Relaxed point defects in BaVO3 (Pm-3m)

Each is one defect in a periodic cell, named by the atoms that it adds and removes. Nearby atoms may have rearranged, and its site needn't be the most stable one. Unless it was free, the lattice is the bulk crystal's, which may come from another functional.

One O vacancy (Ba12O35V12, net moment 14 μB), relaxed in r2SCAN:
59
Lattice="3.9354 7.8708 3.9354 3.9354 3.9354 -7.8708 -7.8708 3.9354 3.9354" pbc="T T T"
O 2.034 4.07 -5.9
V 1.699 5.901 -5.902
O 2.032 5.907 -4.067
Ba 0.004 3.904 -3.904
Ba 0 7.871 -3.935
Ba 3.946 7.885 -3.919
O 5.903 9.839 -3.935
O 1.968 3.935 -1.968
V -1.963 5.877 -1.975
O 0.001 5.919 -1.986
O 1.983 7.883 -1.984
O -2.019 7.992 -1.975
V -1.699 9.84 -1.969
O 0.016 9.84 -1.976
V 2.08 9.847 -1.998
V 5.928 9.797 -1.974
O 3.98 9.857 -1.987
O -2.034 11.672 -1.971
O 1.968 11.806 -1.968
O 3.919 13.772 -1.959
V 1.968 5.911 -1.943
O -2.038 9.832 -0.15
Ba -0.001 3.969 -0.027
O -1.968 5.903 0
O 1.959 5.908 0.033
Ba -3.935 7.837 0.027
Ba 0.014 7.851 0.023
Ba 3.935 7.871 0
O 1.979 9.84 -0.002
Ba 0.007 11.81 0.035
O 1.951 13.768 0.017
O -1.897 1.974 0.15
V -5.903 5.895 1.943
V 1.983 9.845 1.909
O -1.917 3.814 1.975
O -3.936 5.887 1.986
V -1.973 5.929 1.975
O 0.008 5.904 1.972
V 1.943 5.945 1.974
O -1.972 7.918 1.958
O 1.964 7.912 1.982
O -3.924 9.839 1.958
V -1.983 9.832 2.026
O 0 9.839 1.968
O 3.924 9.838 1.978
O -1.964 11.765 1.953
O 1.972 11.759 1.977
O -0.008 13.773 1.964
O -1.951 5.909 3.919
Ba -3.94 7.902 3.904
Ba -0.007 7.867 3.901
Ba 3.924 7.857 3.919
O -1.979 9.837 3.938
Ba -0.014 11.826 3.913
O -1.959 13.769 3.902
O -5.968 5.9 4.067
O -3.98 9.82 5.922
V -2.08 9.83 5.934
O -1.983 11.794 5.919
